Relaxed surfaces of Mn5O8 (C2/m)

Miller indices refer to the conventional cell with roughly a = 10.3 Å, b = 5.7 Å, c = 4.9 Å, beta = 109.4°. A slab's termination, or an adsorbate's site, needn't be the most stable one. Unless it was free, the lattice is the bulk crystal's, which may come from another functional.

A (100) slab with OH added as an adsorbate (1 H, 10 Mn and 17 O atoms, net moment 1 μB), relaxed in r2SCAN+U with the first 8 atoms held:
28
Lattice="4.8761 0 0 0 5.7313 0 0 0 23.4533" pbc="T T F"
Mn 2.438 2.858 6.401
O 4.308 2.857 6.91
O 1.565 1.263 6.997
O 1.564 4.451 6.998
O 4.037 5.724 7.049
Mn 0.016 1.452 8.007
Mn 0.015 4.264 8.008
Mn 2.45 5.723 8.041
O 0.688 2.857 9.033
O 0.784 5.723 9.038
O 3.336 1.304 9.092
O 3.336 4.414 9.09
Mn 2.416 2.858 10.178
Mn 4.163 0.002 10.777
O 3.226 4.156 11.836
O 1.047 0.01 11.886
O 3.245 1.575 11.854
O 0.9 2.866 11.929
Mn 1.698 1.401 12.943
Mn 4.116 2.876 12.917
Mn 1.69 4.343 12.926
O 0.13 1.559 13.943
O 2.523 2.878 13.898
O 0.071 4.269 13.908
O 2.356 5.709 13.982
Mn 4.156 0.042 14.757
O 3.704 0.799 16.303
H 3.659 1.758 16.353

A (100) slab with OH added as an adsorbate (1 H, 10 Mn and 17 O atoms, net moment 1 μB), relaxed in r2SCAN+U with the first 8 atoms held:
28
Lattice="4.8761 0 0 0 5.7313 0 0 0 23.4533" pbc="T T F"
Mn 2.438 2.858 6.401
O 4.308 2.857 6.91
O 1.565 1.263 6.997
O 1.564 4.451 6.998
O 4.037 5.724 7.049
Mn 0.016 1.452 8.007
Mn 0.015 4.264 8.008
Mn 2.45 5.723 8.041
O 0.688 2.857 9.034
O 0.784 5.723 9.038
O 3.336 1.304 9.093
O 3.336 4.413 9.091
Mn 2.416 2.858 10.179
Mn 4.167 5.731 10.776
O 3.232 4.151 11.833
O 1.05 0.008 11.886
O 3.248 1.569 11.853
O 0.902 2.862 11.928
Mn 1.703 1.398 12.942
Mn 4.117 2.87 12.916
Mn 1.696 4.339 12.926
O 0.131 1.551 13.943
O 2.526 2.875 13.895
O 0.073 4.259 13.909
O 2.363 5.71 13.982
Mn 4.169 0.033 14.757
O 3.748 0.771 16.327
H 4.091 1.656 16.495

A (100) slab with O added as an adsorbate (10 Mn and 17 O atoms, net moment 4 μB), relaxed in r2SCAN+U with the first 8 atoms held:
27
Lattice="4.8761 0 0 0 5.7313 0 0 0 23.4533" pbc="T T F"
Mn 2.438 2.858 6.401
O 4.308 2.857 6.91
O 1.565 1.263 6.997
O 1.564 4.451 6.998
O 4.037 5.724 7.049
Mn 0.016 1.452 8.007
Mn 0.015 4.264 8.008
Mn 2.45 5.723 8.041
O 0.685 2.858 9.04
O 0.784 5.723 9.041
O 3.337 1.306 9.085
O 3.336 4.411 9.088
Mn 2.409 2.856 10.181
Mn 4.13 5.725 10.773
O 3.141 1.534 11.806
O 3.159 4.171 11.826
O 0.978 5.719 11.945
O 0.846 2.859 11.988
Mn 1.685 1.388 12.938
Mn 1.688 4.333 12.949
Mn 4.08 2.861 12.955
O 2.473 2.857 13.906
O 0.057 1.426 14.013
O 0.067 4.306 14.023
O 2.498 5.728 13.967
Mn 4.159 5.729 14.731
O 4.121 5.728 16.272

A (100) slab with O added as an adsorbate (10 Mn and 17 O atoms), relaxed in r2SCAN+U with the first 8 atoms held:
27
Lattice="4.8761 0 0 0 5.7313 0 0 0 23.4533" pbc="T T F"
Mn 2.438 2.858 6.401
O 4.308 2.857 6.91
O 1.565 1.263 6.997
O 1.564 4.451 6.998
O 4.037 5.724 7.049
Mn 0.016 1.452 8.007
Mn 0.015 4.264 8.008
Mn 2.45 5.723 8.041
O 0.689 2.858 9.033
O 0.784 5.723 9.038
O 3.337 1.303 9.092
O 3.337 4.415 9.092
Mn 2.426 2.859 10.169
Mn 4.144 5.728 10.788
O 3.213 1.571 11.849
O 3.213 4.155 11.849
O 0.865 2.865 11.904
O 1.026 5.729 11.897
Mn 1.641 1.43 12.919
Mn 4.088 2.864 12.935
Mn 1.642 4.298 12.919
O 0.109 1.549 13.937
O 2.489 2.863 13.894
O 0.108 4.182 13.935
O 2.406 5.73 13.954
Mn 4.33 5.73 14.977
O 2.285 5.73 15.39

A (100) slab with O added as an adsorbate (10 Mn and 17 O atoms, net moment 2 μB), relaxed in r2SCAN+U with the first 8 atoms held:
27
Lattice="4.8761 0 0 0 5.7313 0 0 0 23.4533" pbc="T T F"
Mn 2.438 2.858 6.401
O 4.308 2.857 6.91
O 1.565 1.263 6.997
O 1.564 4.451 6.998
O 4.037 5.724 7.049
Mn 0.016 1.452 8.007
Mn 0.015 4.264 8.008
Mn 2.45 5.723 8.041
O 0.687 2.858 9.035
O 0.785 5.723 9.038
O 3.336 1.304 9.092
O 3.336 4.414 9.091
Mn 2.415 2.858 10.176
Mn 4.158 5.728 10.779
O 3.226 1.574 11.839
O 3.221 4.148 11.834
O 0.889 2.864 11.932
O 1.04 5.73 11.89
Mn 1.683 1.398 12.939
Mn 4.101 2.855 12.917
Mn 1.69 4.33 12.929
O 0.094 1.522 13.919
O 2.511 2.867 13.891
O 0.074 4.24 13.916
O 2.412 5.724 13.963
Mn 4.157 5.714 14.755
O 4.442 0.349 16.278

A (100) slab with O2H added as an adsorbate (1 H, 10 Mn and 18 O atoms, net moment 1 μB), relaxed in r2SCAN+U with the first 8 atoms held:
29
Lattice="4.8761 0 0 0 5.7313 0 0 0 23.4533" pbc="T T F"
Mn 2.438 2.858 6.401
O 4.308 2.857 6.91
O 1.565 1.263 6.997
O 1.564 4.451 6.998
O 4.037 5.724 7.049
Mn 0.016 1.452 8.007
Mn 0.015 4.264 8.008
Mn 2.45 5.723 8.041
O 0.689 2.858 9.034
O 0.784 5.723 9.037
O 3.335 1.305 9.091
O 3.337 4.415 9.091
Mn 2.42 2.864 10.178
Mn 4.158 0.004 10.774
O 3.254 1.584 11.845
O 3.231 4.159 11.838
O 1.047 0.01 11.875
O 0.9 2.877 11.92
Mn 1.698 1.404 12.916
Mn 4.127 2.881 12.924
Mn 1.689 4.347 12.925
O 0.148 1.563 13.924
O 2.522 2.874 13.91
O 0.087 4.256 13.93
O 2.366 5.718 13.961
Mn 4.137 0.057 14.766
H 2.138 2.132 15.814
O 3.599 1.073 16.225
O 2.241 1.329 16.367

A (100) slab with O2H added as an adsorbate (1 H, 10 Mn and 18 O atoms, net moment 1 μB), relaxed in r2SCAN+U with the first 8 atoms held:
29
Lattice="4.8761 0 0 0 5.7313 0 0 0 23.4533" pbc="T T F"
Mn 2.438 2.858 6.401
O 4.308 2.857 6.91
O 1.565 1.263 6.997
O 1.564 4.451 6.998
O 4.037 5.724 7.049
Mn 0.016 1.452 8.007
Mn 0.015 4.264 8.008
Mn 2.45 5.723 8.041
O 0.688 2.858 9.034
O 0.784 5.723 9.038
O 3.336 1.304 9.092
O 3.336 4.414 9.092
Mn 2.416 2.857 10.178
Mn 4.15 5.724 10.779
O 3.23 1.563 11.848
O 3.211 4.146 11.838
O 0.888 2.86 11.925
O 1.03 5.727 11.893
Mn 1.674 1.397 12.936
Mn 4.102 2.851 12.92
Mn 1.674 4.325 12.928
O 0.115 1.541 13.928
O 2.505 2.862 13.898
O 0.063 4.23 13.918
O 2.355 5.709 13.994
Mn 4.094 5.691 14.779
O 3.688 0.866 16.343
H 0.686 1.228 16.377
O 0.157 0.433 16.583

A (100) slab with O2H added as an adsorbate (1 H, 10 Mn and 18 O atoms, net moment 1 μB), relaxed in r2SCAN+U with the first 8 atoms held:
29
Lattice="4.8761 0 0 0 5.7313 0 0 0 23.4533" pbc="T T F"
Mn 2.438 2.858 6.401
O 4.308 2.857 6.91
O 1.565 1.263 6.997
O 1.564 4.451 6.998
O 4.037 5.724 7.049
Mn 0.016 1.452 8.007
Mn 0.015 4.264 8.008
Mn 2.45 5.723 8.041
O 0.687 2.858 9.034
O 0.785 5.723 9.037
O 3.336 1.304 9.091
O 3.336 4.414 9.093
Mn 2.414 2.856 10.177
Mn 4.139 5.723 10.78
O 3.218 1.565 11.846
O 3.201 4.146 11.84
O 0.875 2.86 11.927
O 1.019 5.726 11.893
Mn 1.662 1.396 12.937
Mn 4.09 2.85 12.921
Mn 1.664 4.325 12.929
O 0.101 1.538 13.927
O 2.493 2.861 13.899
O 0.052 4.23 13.919
O 2.346 5.711 13.992
Mn 4.086 5.689 14.779
O 3.679 0.836 16.36
H 0.686 1.144 16.446
O 0.134 0.355 16.601

A (100) slab (10 Mn and 16 O atoms), relaxed in r2SCAN+U with the first 8 atoms held:
26
Lattice="4.8761 0 0 0 5.7313 0 0 0 23.4533" pbc="T T F"
Mn 2.438 2.858 6.401
O 4.308 2.857 6.91
O 1.565 1.263 6.997
O 1.564 4.451 6.998
O 4.037 5.724 7.049
Mn 0.016 1.452 8.007
Mn 0.015 4.264 8.008
Mn 2.45 5.723 8.041
O 0.687 2.858 9.033
O 0.785 5.723 9.039
O 3.335 1.305 9.092
O 3.335 4.413 9.093
Mn 2.417 2.858 10.186
Mn 4.156 5.725 10.764
O 3.238 1.548 11.858
O 0.912 2.861 11.911
O 3.237 4.171 11.858
O 1.011 5.726 11.916
Mn 1.681 1.401 12.943
Mn 4.123 2.86 12.909
Mn 1.682 4.32 12.942
O 2.536 2.86 13.901
O 0.131 1.589 13.952
O 0.132 4.133 13.951
O 2.265 5.727 14.038
Mn 4.135 5.726 14.553
